Relaxed structures: Sr3Au on amorphous HfO2

The learned potential PET-MAD made the oxide and the electrode by melting and quenching. DFT then relaxed the atoms toward forces of 0.1 eV/Å.

A periodic stack of oxide and electrode (Au7Hf42O84Sr19), relaxed in r2SCAN:
152
Lattice="10.5 0 0 0 10.5 0 0 0 24.5055" pbc="T T T"
O 10.39 9.811 0.135
Hf 5.242 0.076 0.319
O 8.604 2.668 0.349
Hf 4.078 5.671 0.357
O 7.239 9.566 0.712
Hf 7.033 6.799 1.023
O 1.058 2.02 1.074
O 0.359 7.564 1.236
O 0.575 4.521 1.574
O 3.467 4.152 1.686
O 4.742 9.268 1.713
O 5.692 5.593 1.761
O 1.988 9.877 1.822
O 3.24 6.758 1.925
O 8.948 0.504 1.998
O 6.002 1.081 2.073
Hf 0.089 9.441 2.181
O 8.821 6.368 2.292
Hf 1.952 3.17 2.521
Hf 0.315 6.129 2.69
O 6.821 7.779 2.796
Hf 7.024 9.774 2.806
Hf 3.304 8.637 2.906
Hf 4.242 5.362 3.378
O 2.952 1.693 3.53
O 8.993 8.883 3.5
Hf 9.171 1.819 3.592
O 1.206 7.831 3.616
Hf 4.956 1.622 3.709
O 5.337 3.58 3.721
O 0.145 0.247 3.867
O 0.421 2.893 3.904
O 2.295 4.835 3.955
Hf 8.307 7.045 4.228
O 4.259 7.308 4.205
O 5.418 10.127 4.164
O 8.106 3.312 4.29
O 7.835 0.479 4.421
O 9.878 5.643 4.483
O 2.629 9.711 4.712
O 6.872 5.829 4.909
Hf 1.572 1.092 5.147
O 4.511 5.126 5.49
O 7.151 8.367 5.454
Hf 9.353 9.933 5.468
Hf 6.382 3.904 5.569
Hf 1.452 8.264 5.6
O 5.66 1.795 5.659
Hf 9.717 3.931 5.667
O 9.882 1.751 5.779
Hf 5.486 7.145 5.848
O 9.875 7.998 5.825
O 2.512 2.57 6.135
Hf 6.238 10.251 6.106
Hf 2.537 4.731 6.215
O 0.759 10.081 6.389
O 2.429 6.826 6.543
O 8.115 3.923 6.843
O 4.953 8.866 6.768
O 0.658 4.51 6.907
O 8.119 10.246 7.027
Sr 4.061 2.113 8.041
Sr 8.695 1.77 8.263
Sr 8.952 8.333 8.472
Sr 3.724 7.855 8.801
Sr 6.681 5.007 9.073
Sr 0.917 4.953 9.753
Au 0.917 8.181 10.566
Au 9.217 10.394 10.865
Sr 6.179 10.367 11.138
Sr 1.622 0.867 11.198
Au 5.616 7.043 11.217
Sr 4.225 4.182 12.335
Sr 8.786 7.525 12.378
Sr 8.762 2.983 12.496
Au 1.318 3.458 13.034
Sr 3.165 8.017 12.974
Au 8.318 0.08 13.746
Au 8.259 5.408 14.743
Sr 5.431 1.262 14.835
Sr 0.95 1.017 15.102
Au 3.183 3.262 15.623
Sr 0.896 5.564 15.621
Sr 5.343 5.612 16.144
Sr 8.046 8.461 16.182
Sr 8.439 2.897 16.955
O 6.064 1.783 17.243
Sr 3.506 8.856 17.431
O 0.051 1.683 17.729
O 8.388 10.417 17.74
O 10.366 4.713 17.796
O 5.968 8.881 17.903
Hf 4.178 2.517 18.076
O 7.793 6.886 18.12
O 4.995 6.464 18.43
Hf 6.519 0.229 18.451
Hf 1.144 3.271 18.481
O 2.751 4.445 18.469
Hf 10.246 10.349 18.465
O 4.488 0.473 18.91
Hf 9.38 6.067 18.976
O 2.565 1.988 19.247
O 8.198 4.272 19.229
O 1.714 9.893 19.167
O 5.17 3.851 19.3
Hf 6.377 7.551 19.42
O 9.95 8.321 19.459
Hf 3.744 5.609 19.774
O 6.957 1.526 19.929
Hf 1.467 8.081 20.127
Hf 6.832 3.514 20.321
O 9.763 0.323 20.42
Hf 3.095 0.46 20.443
O 6.921 9.463 20.389
O 0.538 3.188 20.497
O 10.21 5.801 20.808
O 7.994 7.041 20.786
O 2.255 6.42 21.012
O 5.016 6.972 21.018
O 3.203 9.002 21.011
Hf 8.991 8.825 21.329
O 3.235 4.124 21.372
O 4.759 1.591 21.544
Hf 9.783 1.992 21.552
Hf 6.519 0.503 21.777
Hf 1.276 4.789 21.802
O 0.476 8.607 21.862
O 7.765 2.339 21.981
O 7.051 4.697 21.953
O 2.233 1.136 22.204
Hf 8.786 5.855 22.392
O 9.695 3.878 22.572
Hf 4.127 7.961 22.568
O 8.305 10.309 22.574
Hf 3.6 2.738 22.792
O 5.278 9.661 22.935
O 9.03 7.708 23.131
O 10.375 1.473 23.372
O 0.313 5.837 23.381
O 1.821 3.581 23.457
O 2.865 6.611 23.559
Hf 7.047 3.516 23.664
O 2.412 9.108 23.693
O 5.023 3.886 23.816
Hf 0.764 7.793 23.76
O 6.585 1.35 23.865
O 5.449 7.054 24.12
Hf 1.717 0.441 24.163
O 7.881 5.304 24.304
Hf 0.009 3.459 24.442
Hf 8.575 0.57 24.486
O 3.621 1.248 24.451

A periodic stack of oxide and electrode (Au7Hf42O84Sr19), relaxed in r2SCAN:
152
Lattice="10.5 0 0 0 10.5 0 0 0 24.627" pbc="T T T"
O 6.588 8.651 0.138
O 4.412 1.119 0.191
Hf 5.219 3.126 0.195
O 9.307 7.635 0.188
Hf 7.291 0.089 0.289
Hf 2.703 7.151 0.679
O 7.059 2.023 0.767
O 0.971 5.665 0.843
O 3.758 9.209 0.951
O 9.073 9.969 1.12
O 2.159 0.768 1.703
O 9.63 3.176 1.729
O 6.791 6.814 1.81
Hf 0.062 1.116 1.877
O 6.246 4.158 1.916
Hf 5.32 8.314 1.894
O 4.195 2.838 1.956
O 1.459 8.016 2.114
Hf 9.923 8.22 2.142
O 6.186 10.26 2.134
Hf 4.056 0.849 2.247
O 3.969 6.786 2.269
Hf 0.215 4.704 2.544
O 9.357 6.25 2.546
Hf 7.623 2.902 2.61
Hf 4.391 4.786 2.692
O 2.249 4.518 3
O 0.24 10.014 3.05
O 8.774 1.213 3.284
O 0.717 2.289 3.561
O 8.537 8.527 3.626
O 3.903 9.541 3.559
Hf 7.532 6.503 3.694
O 6.3 1.737 3.907
O 8.187 4.385 3.939
O 6.115 8.221 3.911
Hf 1.907 9.029 3.865
Hf 7.355 10.282 3.943
O 3.36 1.607 4.155
O 5.733 5.556 4.155
O 0.427 7.561 4.36
Hf 2.275 3.341 4.692
O 0.343 4.801 4.748
Hf 10.335 1.26 5.082
O 2.814 7.781 5.255
Hf 4.859 1.369 5.418
Hf 4.721 8.6 5.408
O 0.86 9.975 5.436
O 8.515 6.668 5.528
O 8.8 10.331 5.524
O 6.225 10.247 5.593
Hf 9.606 8.452 5.689
Hf 1.337 6.316 5.779
Hf 8.724 4.487 5.91
Hf 4.937 4.889 5.881
O 2.822 4.933 6.042
O 1.35 2.133 6.16
O 9.156 2.531 6.247
O 3.918 10.267 6.311
O 5.114 6.952 6.478
O 4.775 2.894 6.661
O 6.916 4.665 6.668
O 0.522 7.717 7.015
Sr 1.957 10.043 7.532
Sr 7.894 0.519 7.676
Sr 6.71 6.665 8.21
Sr 0.45 3.059 8.256
Sr 4.669 2.816 9.078
Sr 10.23 7.695 9.296
Au 0.008 0.342 9.977
Au 2.119 2.174 10.764
Sr 3.005 9.771 11.294
Sr 2.012 5.218 11.556
Sr 7.669 10.314 11.73
Sr 7.972 5.28 12.422
Sr 4.559 2.516 12.833
Sr 0.389 2.036 13.487
Au 7.534 2.355 13.815
Sr 0.228 8.272 13.85
Sr 4.519 7.419 13.888
Au 0.143 5.154 14.001
Au 7.536 8.121 14.102
Au 2.956 10.194 14.401
Au 3.149 2.313 15.45
Sr 5.963 0.199 15.612
Sr 5.914 4.233 16.206
Sr 1.516 4.802 16.905
O 5.877 2.069 17.217
Sr 8.195 7.789 17.234
Sr 2.326 8.995 17.825
O 6.906 10.025 17.996
Hf 3.901 2.235 18.245
O 1.79 2.721 18.212
O 9.021 2.741 18.241
O 3.967 0.213 18.436
O 10.199 5.34 18.531
O 4.613 4.376 18.585
Hf 7.178 1.67 18.662
O 4.469 7.924 18.69
O 0.519 10.482 18.742
Hf 8.376 4.674 18.904
Hf 0.213 1.917 19.025
O 2.246 6.138 18.995
O 7.19 6.48 19.015
Hf 5.429 9.605 19.231
Hf 4.135 6.103 19.576
O 9.413 7.844 19.558
O 7.294 3.31 20.001
Hf 0.483 6.331 20.107
O 8.885 0.717 20.218
O 6.161 0.833 20.296
O 3.503 2.322 20.336
O 1.443 8.258 20.29
Hf 10.151 9.556 20.346
Hf 5.273 3.28 20.584
Hf 7.737 7.297 20.809
O 0.711 2.271 20.895
O 8.807 5.515 20.934
O 6.161 8.667 20.88
O 3.678 4.726 21.084
O 6.038 5.231 21.291
O 1.099 5.011 21.439
O 4.026 7.217 21.529
Hf 7.509 1.107 21.823
Hf 2.372 3.28 21.8
O 8.762 8.889 21.832
O 0.596 10.1 22.056
Hf 2.242 8.074 22.179
O 8.84 2.69 22.269
Hf 7.666 4.328 22.308
O 6.294 2.684 22.369
O 0.234 7.28 22.374
O 6.961 7.117 22.747
O 3.596 9.524 22.714
Hf 0.074 1.684 22.803
O 2.253 1.523 22.876
Hf 4.513 5.554 22.913
Hf 5.456 8.668 22.867
O 6.337 10.492 23.073
O 3.88 3.646 23.301
O 8.801 0.438 23.378
O 0.762 3.484 23.412
O 2.441 6.287 23.384
Hf 0.433 5.456 23.477
Hf 9.974 9.128 23.521
O 8.886 5.244 23.727
O 6.326 4.848 23.923
O 1.556 8.704 24.116
O 4.63 7.214 24.208
Hf 2.645 0.15 24.257
O 0.51 0.609 24.531
Hf 7.52 6.576 24.578

A periodic stack of oxide and electrode (Au7Hf42O84Sr19), relaxed in r2SCAN:
152
Lattice="10.5 0 0 0 10.5 0 0 0 24.5228" pbc="T T T"
Hf 1.381 4.358 0.487
O 7.931 2.714 0.659
Hf 5.84 9.329 0.816
O 10.045 5.474 0.98
O 6.957 7.595 1.021
O 4.682 2.568 1.162
O 0.015 2.692 1.235
O 2.199 6.104 1.193
Hf 0.386 7.49 1.173
O 3.985 10.226 1.232
Hf 0.143 0.637 1.327
O 7.472 5.162 1.409
O 1.887 8.844 1.49
Hf 6.524 1.741 1.746
O 4.773 5.613 1.677
O 9.9 9.254 1.922
Hf 8.997 3.908 2.007
O 7.181 10.31 2.139
O 2.502 3.739 2.159
O 1.831 0.813 2.572
Hf 6.299 6.611 2.642
O 5.085 8.396 2.634
Hf 3.466 2.09 2.877
Hf 3.209 9.244 2.965
Hf 3.317 5.378 3.135
O 7.819 2.63 3.158
O 5.392 1.402 3.357
O 10.448 6.975 3.407
Hf 8.579 9.557 3.432
O 2.786 7.303 3.51
O 9.792 0.8 3.572
O 7.733 7.765 3.675
O 9.94 4.261 3.764
O 7.373 5.222 3.764
O 4.317 3.645 4.162
O 3.556 0.286 4.419
O 5.033 6.115 4.379
O 1.576 9.256 4.456
O 2.021 2.529 4.607
Hf 8.9 6.321 4.604
Hf 1.056 0.71 4.696
O 2.077 5.199 4.779
O 7.579 0.206 5.013
Hf 8.422 2.15 4.981
Hf 1.36 7.311 4.981
Hf 5.486 0.647 5.21
Hf 6.316 4.527 5.348
Hf 0.514 4.059 5.433
O 6.48 2.465 5.669
O 10.284 2.102 5.835
O 8.379 4.109 5.874
Hf 3.422 3.209 6.016
O 10.421 5.962 6.004
Hf 5.036 7.275 6.122
O 5.425 9.21 6.056
O 7 6.386 6.192
O 3.019 7.398 6.368
O 4.324 1.538 6.692
O 4.701 4.635 6.724
O 1.826 3.777 7.109
Sr 7.97 9.222 7.133
Sr 3.091 9.829 7.204
Sr 8.599 5.616 7.976
Sr 2.883 5.721 8.347
Sr 0.512 2.016 8.381
Sr 5.599 2.241 8.753
Au 3.022 0.666 10.116
Au 8.153 7.99 10.114
Sr 0.632 8.766 10.188
Sr 5.13 8.735 10.534
Sr 8.208 0.567 11.434
Au 0.702 1.651 11.469
Sr 7.481 5.276 11.707
Sr 3.569 3.449 12.205
Au 5.45 0.701 12.931
Sr 2.485 10.43 13.219
Sr 9.877 7.855 14.018
Au 5.636 5.047 14.12
Sr 10.047 2.831 14.153
Au 7.932 0.258 14.442
Sr 5.535 8.451 14.62
Au 2.172 8.273 15.471
Sr 3.095 5.332 15.923
Sr 6.096 2.454 15.991
Sr 2.25 0.667 17.043
Sr 8.62 9.775 17.261
O 4.794 3.972 17.762
O 1.667 5.739 17.869
Hf 0.936 7.607 17.941
O 0.566 9.729 17.973
O 4.375 7.188 18.108
O 7.549 2.252 18.31
O 7.119 5.725 18.412
O 2.483 2.65 18.55
Hf 4.916 9.027 18.532
O 6.865 8.652 18.682
O 9.575 7.663 18.767
Hf 5.106 5.565 18.971
O 3.413 10.348 18.996
Hf 8.059 4.015 19.061
O 10.035 4.035 19.179
Hf 1.508 4.286 19.211
Hf 4.315 2.705 19.44
O 8.969 0.048 19.536
Hf 7.881 7.222 19.688
O 1.566 8.146 19.809
Hf 0.262 9.781 19.959
O 5.481 1.048 20.052
Hf 7.485 1.205 20.143
O 6.051 3.845 20.084
O 3.503 4.629 20.067
O 8.357 5.413 20.718
O 5 9.03 20.681
O 1.015 5.679 20.81
O 5.825 6.346 20.764
O 1.507 0.497 20.905
O 8.356 2.885 20.882
Hf 3.657 0.051 20.99
O 1.217 3.24 21.134
O 3.582 2.24 21.372
O 7.641 8.037 21.514
Hf 9.96 4.283 21.633
O 10.268 8.76 21.69
Hf 1.507 7.462 21.823
O 7.969 0.421 21.972
Hf 6.565 4.594 21.963
O 2.762 9.021 22.08
Hf 2.668 4.494 22.177
Hf 5.638 7.871 22.195
O 3.29 6.456 22.337
Hf 1.415 1.685 22.532
O 6.381 2.654 22.646
O 10.081 2.456 22.836
Hf 8.672 9.244 22.941
O 3.682 0.511 23.121
O 4.613 4.311 23.062
O 8.342 4.569 23.092
O 0.758 4.955 23.127
O 6.231 6.176 23.346
Hf 8.2 1.917 23.36
O 6.702 9.033 23.485
Hf 4.643 2.205 23.658
O 2.472 2.908 23.733
O 1.341 7.84 23.845
O 4.414 8.086 24.126
O 1.247 0.388 24.174
O 9.311 7.734 24.242
Hf 2.731 9.403 24.172
O 9.099 0.289 24.304
Hf 4.008 5.983 24.342
Hf 8.023 6.199 24.406
O 6.148 0.857 24.462

A periodic stack of oxide and electrode (Au7Hf42O84Sr19), relaxed in r2SCAN:
152
Lattice="10.5 0 0 0 10.5 0 0 0 24.5596" pbc="T T T"
O 4.654 0.421 0.122
O 8.856 1.145 0.117
Hf 3.196 1.894 0.22
Hf 7.961 7.075 0.225
O 9.168 8.908 0.195
Hf 3.281 7.62 0.523
O 1.234 1.341 0.799
O 4.29 5.851 1.085
O 2.615 9.381 1.188
O 5.987 2.955 1.298
O 9.25 3.303 1.299
O 9.563 6.307 1.318
O 1.784 6.465 1.295
O 7.132 10.346 1.27
O 6.915 5.661 1.393
O 3.264 3.429 1.617
O 4.969 8.19 1.58
Hf 7.756 2.009 1.82
O 0.31 9.705 1.911
Hf 5.19 10.185 1.925
Hf 8.85 9.466 2.239
O 3.606 1.105 2.314
Hf 2.729 5.144 2.568
O 7.548 7.914 2.588
Hf 9.273 4.819 2.745
Hf 5.609 6.559 2.72
Hf 1.861 0.16 2.824
O 0.745 4.353 2.817
O 6.131 1.212 3.137
Hf 4.769 2.792 3.055
O 8.794 0.776 3.151
O 4.974 4.736 3.324
O 7.798 3.434 3.386
O 3.395 6.792 3.693
O 4.824 9.674 3.844
O 0.939 1.456 3.937
O 9.528 8.945 4.158
O 8.357 5.832 4.439
O 2.251 9.458 4.362
O 2.667 4.24 4.472
O 0.514 6.636 4.527
Hf 0.787 3.317 4.618
O 5.833 7.307 4.641
Hf 7.764 7.796 4.828
O 4.597 2.176 4.999
Hf 5.707 0.496 5.165
Hf 9.066 0.466 5.179
Hf 3.995 8.294 5.165
O 7.383 9.74 5.303
Hf 8.083 3.523 5.39
Hf 0.774 8.524 5.359
Hf 2.282 6.028 5.569
O 7.382 1.654 5.703
O 9.806 2.308 5.816
Hf 9.838 5.881 6.102
O 0.976 4.526 6.406
O 4.703 9.737 6.439
O 10.348 10.012 6.426
O 3.832 6.549 6.623
O 8.57 7.417 6.636
Sr 4.561 3.899 6.685
O 0.832 7.161 6.995
O 8.746 4.512 7.095
Sr 10.448 3.007 8.135
Sr 9.898 8.985 8.576
Sr 5.197 9.48 8.742
Sr 7.53 5.739 8.836
Sr 2.409 6.487 9.095
Au 4.918 4.289 9.853
Au 2.526 9.443 10.342
Sr 3.059 1.954 10.684
Au 10.008 6.762 10.754
Sr 7.076 2.21 11.026
Sr 0.269 4.236 12.348
Sr 0.444 9.564 12.589
Sr 4.168 5.004 12.832
Sr 7.679 6.927 12.829
Sr 4.57 9.561 12.886
Au 2.522 2.289 13.818
Au 5.48 2.187 13.853
Sr 8.627 1.459 14.823
Au 5.109 7.151 14.827
Au 1.151 0.704 15.654
Sr 1.861 8.078 16.242
Sr 4.309 0.69 16.429
Sr 1.484 3.927 16.491
Sr 5.624 4.389 16.571
Sr 7.295 8.397 16.656
O 8.643 1.193 17.184
O 7.686 4.134 18.05
O 0.202 8.823 18.033
Hf 10.352 0.316 18.098
O 5.615 2.219 18.192
O 3.405 4.047 18.183
O 0.972 5.704 18.369
O 3.184 7.839 18.39
Hf 7.669 2.216 18.597
O 5.556 5.85 18.68
O 6.013 9.191 18.677
O 8.326 7.45 18.793
O 3.576 0.42 18.859
Hf 3.573 5.941 19.021
Hf 10.373 7.169 19.16
Hf 3.887 2.414 19.299
O 8.661 10.361 19.313
Hf 7.399 5.585 19.437
O 9.602 2.505 19.49
Hf 4.168 9.143 19.556
Hf 0.546 4.003 19.826
O 0.576 0.447 20.127
Hf 7.399 8.963 20.123
O 9.473 5.402 20.291
O 7.253 1.655 20.555
O 2.048 2.75 20.598
O 2.321 5.397 20.627
O 4.135 7.154 20.719
O 4.584 3.629 20.781
O 0.69 7.711 20.822
O 7.172 4.295 20.963
O 7.11 7.072 20.95
Hf 9.297 1.016 21.062
O 2.865 9.452 21.222
O 5.61 9.188 21.251
O 4.115 1.235 21.446
Hf 1.957 0.843 21.55
Hf 2.327 7.372 21.799
O 8.379 9.817 21.826
Hf 6.066 2.636 21.893
O 9.388 2.711 22.234
Hf 3.03 4.14 22.198
Hf 8.668 4.743 22.338
Hf 5.65 7.128 22.315
Hf 4.552 10.204 22.73
O 0.2 0.56 22.79
O 4.646 5.426 22.825
O 6.326 0.816 22.904
O 2.109 5.768 23.151
O 9.266 6.642 23.223
O 4.002 8.135 23.24
O 1.893 2.74 23.273
O 2.6 0.193 23.429
O 7.136 3.513 23.38
O 6.958 5.921 23.443
O 4.437 3.068 23.542
O 1.37 8.087 23.689
O 6.654 8.447 23.75
Hf 7.759 10.176 23.717
O 10.27 4.436 23.782
Hf 10.338 2.473 24.126
Hf 0.434 6.225 24.311
Hf 5.705 4.552 24.499
Hf 0.88 9.887 24.482

A periodic stack of oxide and electrode (Au7Hf42O84Sr19), relaxed in r2SCAN:
152
Lattice="10.5 0 0 0 10.5 0 0 0 24.667" pbc="T T T"
Hf 6.238 3.858 0.031
Hf 2.494 4.698 0.017
Hf 1.383 1.122 0.324
O 7.997 5.17 0.395
Hf 0.233 8.312 0.555
Hf 8.057 0.951 0.689
O 6.17 1.879 0.767
O 9.95 1.851 0.755
O 1.67 9.719 1.015
O 9.406 9.752 1.297
O 7.16 7.316 1.588
O 1.539 7.247 1.662
O 4.229 8.964 1.681
O 9.931 4.338 1.834
O 6.92 10.05 1.843
O 2.222 4.883 1.931
O 6.255 4.204 2.054
O 9.591 7.092 2.204
O 4.527 0.968 2.409
O 1.471 1.755 2.359
Hf 7.82 5.556 2.424
O 8.152 2.121 2.473
Hf 8.332 8.71 2.657
Hf 2.547 8.533 2.823
Hf 6.074 2.292 2.874
Hf 10.171 2.595 2.868
Hf 0.687 5.677 2.928
Hf 5.368 9.703 3.291
Hf 2.946 1.254 3.683
O 1.497 9.99 3.711
O 9.07 5.175 4.015
O 4.212 8.04 4.024
O 0.828 3.881 4.148
O 6.586 5.984 4.052
O 4.291 2.72 4.223
O 1.503 7.086 4.241
O 6.877 8.52 4.229
O 6.557 0.742 4.293
O 9.376 9.065 4.45
O 9.659 1.619 4.618
O 6.812 3.282 4.66
Hf 0.284 10.461 5.202
Hf 5.347 7.061 5.331
O 1.842 1.476 5.425
Hf 7.763 4.992 5.485
Hf 7.797 1.676 5.644
Hf 5.044 3.285 5.974
Hf 8.011 8.643 6.028
Hf 1.426 3.407 6.102
Hf 1.585 7.24 6.228
O 5.655 5.186 6.323
O 8.257 6.689 6.437
O 3.527 7.146 6.496
O 1.292 9.267 6.478
O 8.688 0.008 6.572
O 1.018 5.365 6.637
O 6.043 8.471 6.601
O 8.381 3.49 6.718
O 3.27 3.61 6.815
O 6.104 1.86 6.888
Sr 3.915 9.769 6.984
Sr 9.607 5.413 8.229
Sr 3.626 5.537 8.497
Au 0.491 2.551 8.65
Sr 0.113 9.963 8.638
Sr 7.448 2.341 9
Au 2.959 8.816 9.911
Sr 3.2 1.817 10.151
Sr 6.263 8.544 10.405
Au 5.409 4.015 10.713
Au 8.68 0.066 11.019
Sr 0.416 7.28 11.126
Sr 10.471 2.58 11.911
Sr 6.183 1.31 12.585
Sr 7.522 5.473 12.605
Sr 3.404 5.299 12.792
Sr 2.937 9.474 13.158
Au 3.111 2.178 13.353
Au 6.002 8.271 13.549
Sr 9.047 9.388 13.875
Au 0.705 6.902 14.109
Sr 1.121 2.568 15.791
Sr 5.351 3.333 15.802
Sr 8.854 6.009 16.501
Sr 5.63 9.265 16.564
Sr 2.526 6.384 16.811
O 6.966 4.611 16.859
O 2.308 1.622 17.642
O 0.407 6.367 18.036
O 9.286 4.096 18.216
O 2.031 8.459 18.349
O 5.129 2.863 18.36
O 5.264 7.651 18.372
O 8.591 7.748 18.385
O 7.503 1.823 18.577
Hf 3.052 3.225 18.59
Hf 7.345 3.873 18.609
O 6.795 9.882 18.642
O 10.344 10.102 18.596
O 4.117 10.284 18.569
Hf 1.992 0.019 18.825
Hf 10.478 8.089 18.976
Hf 0.437 4.657 19.084
Hf 5.547 1.075 19.334
O 2.815 5.13 19.31
Hf 8.541 0.283 19.429
Hf 6.933 7.857 19.55
O 7.054 5.782 19.649
Hf 3.784 8.378 19.585
O 1.306 2.963 19.847
O 1.511 0.435 20.674
O 4.26 1.79 20.72
O 7.647 3.588 20.717
O 8.187 9.167 20.691
O 9.492 1.368 20.843
O 6.907 0.844 20.919
O 0.258 8.165 20.942
O 5.25 8.883 20.913
O 0.712 5.499 21.082
O 2.921 7.485 21.196
Hf 2.751 5.287 21.325
O 4.783 5.706 21.253
Hf 0.855 2.094 21.63
Hf 6.754 5.205 21.587
O 6.806 7.376 21.932
Hf 1.812 9.304 21.943
Hf 8.059 2.188 22.121
O 2.61 3.391 22.16
Hf 6.837 9.654 22.207
O 9.895 3.13 22.53
Hf 10.268 6.698 22.477
O 6.072 3.27 22.598
O 8.514 5.632 22.617
Hf 4.613 7.336 22.617
Hf 4.325 2.23 22.702
O 5.4 0.496 23.023
O 1 0.53 23.075
O 3.472 9.045 23.24
O 3.141 6.061 23.308
O 8.055 0.344 23.35
O 1.011 8.079 23.397
O 5.852 5.755 23.661
O 9.111 7.882 23.881
O 5.949 8.583 23.908
O 0.454 5.546 24.031
O 8.01 2.844 24.132
Hf 7.391 6.979 24.2
O 3.315 1.182 24.304
O 4.216 3.666 24.439
Hf 9.782 3.891 24.435
O 1.29 3.146 24.47
Hf 4.481 10.072 24.624

A periodic stack of oxide and electrode (Au7Hf42O84Sr19), relaxed in r2SCAN:
152
Lattice="10.5 0 0 0 10.5 0 0 0 25.0923" pbc="T T T"
O 7.216 0.682 -0.002
O 6.538 4.659 0.065
O 9.866 10.305 0.064
Hf 2.945 1.76 0.192
O 3.929 3.581 0.224
O 1.969 5.803 0.182
Hf 5.653 10.155 0.641
Hf 6.976 2.628 0.654
O 1.768 8.277 0.769
Hf 6.114 6.772 0.854
O 4.546 8.412 0.882
O 7.272 8.625 1.056
O 10.245 5.134 1.222
O 4.278 5.959 1.311
O 5.063 1.519 1.397
Hf 10.338 3.142 1.384
O 2.376 0.329 1.53
Hf 0.43 9.699 1.646
O 7.792 6.038 1.826
Hf 1.068 6.608 1.846
O 9.984 7.833 1.794
O 2.144 2.939 2.051
Hf 3.902 4.214 2.236
O 0.061 1.302 2.266
O 5.864 3.664 2.308
O 7.601 1.95 2.607
O 5.771 10.065 2.725
O 8.938 9.837 2.879
O 5.929 7.399 3.034
Hf 8.162 7.935 2.992
Hf 7.63 4.257 3.123
Hf 4.292 8.658 3.093
O 2.571 7.513 3.2
Hf 2.198 1.248 3.377
Hf 5.761 1.534 3.47
O 9.501 3.448 3.503
O 1.52 5.288 3.468
O 1.068 9.899 3.663
Hf 9.151 1.043 3.802
O 3.912 2.573 3.811
O 4.405 5.224 4.022
O 3.759 10.494 4.107
O 7.697 5.868 4.348
O 9.765 7.541 4.349
O 0.932 2.085 4.749
O 7.277 0.775 4.841
Hf 0.558 4.058 4.764
O 6.278 3.328 4.909
Hf 2.812 6.355 4.947
Hf 5.878 6.616 5.13
O 4.31 8.035 5.081
O 7.36 8.271 5.094
Hf 0.474 8.935 5.388
O 9.672 0.077 5.531
Hf 4.348 3.614 5.67
O 2.307 4.375 5.799
Hf 8.819 6.719 6.025
O 1.36 7.13 6.031
O 9.836 4.93 6.058
Hf 3.969 10.237 6.155
O 3.851 1.691 6.344
O 2.01 9.819 6.331
Hf 7.774 9.945 6.308
O 4.436 5.725 6.38
O 7.023 6.212 6.796
O 9.361 8.46 6.917
O 5.805 9.861 6.903
Sr 7.827 3.542 7.085
Sr 1.095 1.361 7.228
Sr 1.154 5.448 8.014
Au 8.602 0.94 8.64
Sr 5.523 5.976 8.752
Sr 5.633 10.483 9.24
Au 10.341 2.988 9.539
Sr 9.311 8.532 9.674
Au 8.664 5.439 9.764
Sr 2.784 2.291 10.706
Sr 7.704 2.71 11.267
Sr 2.63 8.277 11.88
Sr 0.294 5.001 12.023
Sr 7.284 6.365 12.771
Au 10.067 7.986 12.885
Sr 6.128 9.946 13.074
Au 3.17 0.531 13.254
Sr 10.372 0.656 13.717
Sr 4.829 3.002 14.243
Au 8.569 3.938 14.196
Au 7.491 1.425 14.876
Sr 0.086 6.337 15.665
Sr 2.938 10.005 16.203
Sr 7.049 9.389 16.823
Sr 8.669 2.856 17.336
Sr 3.987 4.949 17.756
O 10.24 6.102 18.068
O 2.882 0.779 18.255
O 7.104 4.522 18.399
O 7.494 7.789 18.684
Hf 1.431 2.012 18.907
O 5.662 9.958 18.896
O 1.986 3.93 18.989
Hf 8.42 6.048 18.986
O 10.045 1.559 19.174
O 4.694 2.916 19.596
Hf 4.305 0.671 19.686
Hf 0.917 5.736 19.712
O 3.23 5.815 20.098
O 8.996 9.529 20.14
Hf 6.438 3.876 20.195
Hf 6.927 8.963 20.239
O 3.308 9.591 20.621
O 2.449 1.835 20.675
O 7.268 5.667 20.669
O 9.667 6.477 20.706
O 1.369 7.62 20.721
O 7.965 2.851 20.806
Hf 9.097 0.952 20.89
Hf 3.179 3.826 20.931
O 7.01 0.392 20.989
O 5.434 7.723 21.145
Hf 3.322 7.56 21.3
O 1.185 4.585 21.495
Hf 10.124 8.441 21.529
O 4.659 0.974 21.745
Hf 9.341 4.364 21.663
O 5.099 4.513 21.68
O 0.321 10.457 21.845
O 7.922 8.18 21.971
O 10.046 2.496 22.139
Hf 2.946 0.114 22.425
Hf 6.744 6.664 22.475
Hf 6.348 0.723 22.937
O 3.141 3.437 22.949
O 7.722 4.875 22.929
O 2.8 6.24 22.917
O 8.517 0.387 22.961
O 3.126 8.716 23.093
O 10.124 5.081 23.521
O 9.992 8.253 23.453
Hf 1.566 4.684 23.592
Hf 10.291 1.284 23.723
O 6.159 2.606 23.706
Hf 5.028 4.243 23.719
O 6.295 9.356 23.718
O 1.767 0.797 23.883
O 5.179 6.451 23.933
O 4.286 0.534 24.23
Hf 8.352 9.078 24.275
O 7.715 6.98 24.371
Hf 3.199 7.359 24.679
O 1.057 2.922 24.777
O 9.013 2.722 24.938
Hf 8.573 5.17 24.936
